Relaxed point defects in Ga2BiP (I-42d)

Each is one defect in a periodic cell, named by the atoms that it adds and removes. Nearby atoms may have rearranged, and its site needn't be the most stable one. Unless it was free, the lattice is the bulk crystal's, which may come from another functional.

One interstitial Na atom (Bi12Ga24NaP12, charge -1), loosely relaxed in r2SCAN+rVV10:
49
Lattice="2.9387 -8.8161 -5.7886 2.9387 8.8161 -5.7886 8.8161 -2.9387 5.7886" pbc="T T T"
Bi 5.88 -0.021 -11.548
Bi 5.966 -3.025 -8.678
P 8.792 -0.036 -8.673
Bi 5.867 2.906 -8.703
Ga 4.378 1.142 -7.253
Ga 4.474 -4.794 -7.205
Ga 7.359 -1.23 -7.222
Bi 8.839 -2.992 -5.805
P 5.879 -0.022 -5.826
Bi 2.975 2.927 -5.815
Bi 8.811 2.942 -5.786
P 5.872 5.838 -5.817
P 5.91 -5.898 -5.742
Ga 4.666 -1.499 -4.419
Ga 10.612 -1.503 -4.394
Ga 7.066 1.441 -4.357
Ga 4.752 4.356 -4.354
Ga 4.703 -7.372 -4.33
Ga 12.964 -4.478 -4.3
Ga 7.018 -4.365 -4.313
Ga 11.406 -6.491 -3.453
Bi 8.728 -5.948 -3.036
Bi 8.812 -0.069 -2.967
P 11.727 -2.97 -2.92
P 5.819 -2.917 -2.923
P 5.891 2.885 -2.902
Bi 3.056 -0.062 -2.812
Ga 10.36 1.814 -1.643
Ga 10.315 -10.018 -1.454
Ga 4.395 -4.152 -1.476
Ga 10.113 -4.126 -1.537
Ga 7.39 4.092 -1.501
Ga 7.328 -7.625 -1.447
Ga 1.455 -1.765 -1.435
Ga 7.122 -1.681 -1.351
Ga 4.458 1.743 -1.376
P 8.933 2.963 -0.153
Bi 11.743 -5.865 -0.148
P 8.834 -8.815 -0.032
P 8.785 -2.878 -0.021
Na 8.724 0.249 0.101
Bi 5.863 0.182 0.279
Ga 10.08 -7.34 1.374
Ga 7.622 -4.352 1.427
Ga 4.076 -1.464 1.389
Ga 10.124 -1.621 1.566
P 8.905 -5.842 2.772
Bi 5.846 -2.903 2.867
P 8.895 -0.068 2.913

One interstitial Na atom (Bi12Ga24NaP12, atomic moments summing to 0.6 μB), loosely relaxed in r2SCAN+rVV10:
49
Lattice="2.9387 -8.8161 -5.7886 2.9387 8.8161 -5.7886 8.8161 -2.9387 5.7886" pbc="T T T"
Bi 5.919 -2.985 -8.69
P 8.795 -0.044 -8.693
Ga 4.399 1.152 -7.266
Ga 4.467 -4.743 -7.206
Ga 7.347 -1.212 -7.236
P 5.909 -5.881 -5.756
Bi 8.839 -2.97 -5.817
P 5.878 -0.016 -5.824
Bi 2.991 2.912 -5.802
P 5.877 5.831 -5.818
Ga 4.686 -1.494 -4.4
Ga 10.598 -1.495 -4.38
Ga 7.052 1.461 -4.367
Ga 4.716 -7.354 -4.335
Ga 7.057 -4.371 -4.341
Ga 12.967 -4.424 -4.338
Ga 4.731 4.382 -4.344
Ga 11.172 -6.662 -3.679
Bi 8.797 -0.046 -2.978
Bi 2.938 -5.903 -2.923
Bi 8.716 -5.866 -2.861
P 11.734 -2.96 -2.921
P 5.846 -2.933 -2.921
P 5.881 2.903 -2.902
Bi 3.072 -0.068 -2.787
Ga 10.379 1.773 -1.611
Ga 10.302 -10.022 -1.47
Ga 4.402 -4.153 -1.482
Ga 10.187 -4.076 -1.468
Ga 7.366 4.098 -1.486
Ga 7.305 -7.69 -1.421
Ga 1.465 -1.781 -1.438
Ga 7.137 -1.68 -1.37
Ga 4.468 1.754 -1.367
Bi 11.752 -5.854 -0.104
P 8.92 2.964 -0.123
P 8.838 -8.832 -0.027
Bi 5.879 -5.878 -0.011
P 8.795 -2.865 0.001
Bi 0.03 -0.005 -0.001
Na 8.747 0.168 0.069
Bi 5.869 0.168 0.275
Ga 10.069 -7.346 1.376
Ga 7.638 -4.373 1.419
Ga 4.088 -1.486 1.394
Ga 10.15 -1.621 1.581
P 8.896 -5.855 2.789
Bi 5.861 -2.933 2.861
P 8.906 -0.051 2.923

One interstitial Na atom (Bi32Ga64NaP32, charge +1), relaxed in r2SCAN+rVV10:
129
Lattice="0 -11.7549 -11.5771 -11.7549 0 -11.5771 11.7549 0 -11.5771" pbc="T T T"
P 2.941 -11.749 -31.823
Ga -1.446 -10.578 -30.399
P -5.878 -11.732 -28.913
P 0.004 -11.749 -28.928
P 5.878 -11.747 -28.929
Ga -4.684 -10.257 -27.492
Ga 1.189 -10.269 -27.498
Ga -1.148 -7.401 -27.541
Bi -2.934 -11.739 -26.051
Bi 2.94 -11.75 -26.056
P 0.011 -8.814 -26.034
P 5.885 -8.816 -26.033
Ga -4.46 -7.633 -24.657
Ga -1.42 -4.1 -24.667
Ga -7.375 -9.999 -24.595
Ga -1.488 -9.973 -24.598
Ga 4.406 -10.003 -24.603
Ga 1.519 -7.646 -24.62
Bi -5.866 -11.732 -23.161
Bi -0.009 -11.735 -23.162
Na -2.94 -5.859 -23.206
P -8.83 -8.821 -23.136
P -2.922 -8.773 -23.128
P 2.957 -8.818 -23.14
P 8.816 -8.817 -23.137
Bi 0.083 -5.893 -23.139
P -2.952 -2.958 -23.13
Ga -10.007 -10.308 -21.708
Ga -4.119 -10.264 -21.712
Ga 1.778 -10.31 -21.727
Ga 7.637 -10.299 -21.703
Ga -7.661 -7.358 -21.682
Ga 4.132 -7.328 -21.708
Ga 1.787 -4.385 -21.689
Ga -1.753 -1.469 -21.713
Ga -1.599 -7.453 -21.542
Ga -4.276 -4.27 -21.537
P -2.943 -11.733 -20.256
Bi -5.874 -8.806 -20.257
Bi 5.881 -8.814 -20.269
P -2.937 -5.865 -20.252
Bi 0.002 -2.934 -20.263
P -2.93 -0.005 -20.254
P 2.94 -11.745 -20.238
P 2.953 -5.867 -20.249
P 8.817 -5.872 -20.249
Bi 0.108 -8.896 -20.13
Ga -7.335 -10.566 -18.808
Ga -1.489 -10.595 -18.767
Ga 4.426 -10.558 -18.809
Ga -10.302 -7.064 -18.819
Ga 7.333 -7.05 -18.818
Ga -4.413 -7.049 -18.811
Ga 1.496 -7.017 -18.77
Ga -7.375 -4.721 -18.765
Ga -1.459 -4.682 -18.809
Ga 4.426 -4.677 -18.818
Ga 1.46 -1.175 -18.811
Ga -4.387 -1.14 -18.767
Bi -8.815 -8.808 -17.373
Bi -2.94 -8.8 -17.361
Bi 2.946 -8.811 -17.354
Bi 8.815 -8.821 -17.393
P -11.75 -5.876 -17.361
P 5.875 -5.866 -17.361
Bi -2.937 -2.933 -17.359
Bi 2.94 -2.93 -17.372
P -5.87 -5.875 -17.345
P -0.005 -5.862 -17.345
Ga 7.03 -4.342 -15.962
Ga -4.693 -10.271 -15.917
Ga 1.176 -10.265 -15.912
Ga -7.049 -7.367 -15.921
Ga -1.178 -7.35 -15.911
Ga 4.686 -7.331 -15.922
Ga -10.56 -4.408 -15.925
Ga -4.695 -4.389 -15.91
Ga 1.177 -4.372 -15.917
Ga -7.05 -1.474 -15.912
Ga -1.18 -1.469 -15.914
Ga 4.694 -1.473 -15.922
Bi 8.818 -5.874 -14.617
Bi 2.94 -11.748 -14.488
P -0.001 -8.809 -14.453
P 5.844 -8.819 -14.476
Bi -8.797 -5.874 -14.486
Bi -2.939 -5.872 -14.473
Bi 2.921 -5.867 -14.482
P -11.716 -2.918 -14.48
P -5.872 -2.929 -14.454
P -0.003 -2.923 -14.452
P 5.871 -2.927 -14.457
Ga -1.485 -9.995 -13.024
Ga -4.391 -7.633 -13.021
Ga 1.477 -7.627 -13.017
Ga -7.352 -4.113 -13.023
Ga -1.485 -4.109 -13.022
Ga 4.365 -4.096 -13.038
Ga 7.366 -1.762 -13.023
Ga -10.253 -1.741 -13.018
Ga -4.39 -1.744 -13.021
Ga 1.474 -1.736 -13.021
Bi -5.872 -5.87 -11.585
Bi -0.005 -5.868 -11.582
P -8.798 -2.922 -11.562
P -2.936 -2.925 -11.559
P 2.924 -2.922 -11.559
Bi 5.887 -0.002 -11.586
Bi 5.796 -5.844 -11.545
Ga -1.758 -7.33 -10.131
Ga -4.116 -4.413 -10.132
Ga 1.749 -4.413 -10.129
Ga -7.62 -1.434 -10.131
Ga -1.757 -1.442 -10.125
Ga 4.102 -1.427 -10.148
Bi -0.003 -8.817 -8.696
P 2.928 -5.872 -8.669
Bi -5.873 -2.929 -8.698
Bi -0.004 -2.932 -8.69
Bi 5.765 -2.84 -8.546
Ga -4.429 -1.162 -7.251
Ga -1.457 -4.692 -7.238
Ga 1.452 -1.181 -7.237
Bi -2.937 -2.917 -5.817
Bi 2.931 -2.922 -5.778
P 0.003 -0.005 -5.762
Ga -1.187 -1.48 -4.343
Bi -2.939 -0.003 -2.901
Bi -0.007 -0.004 -0.01
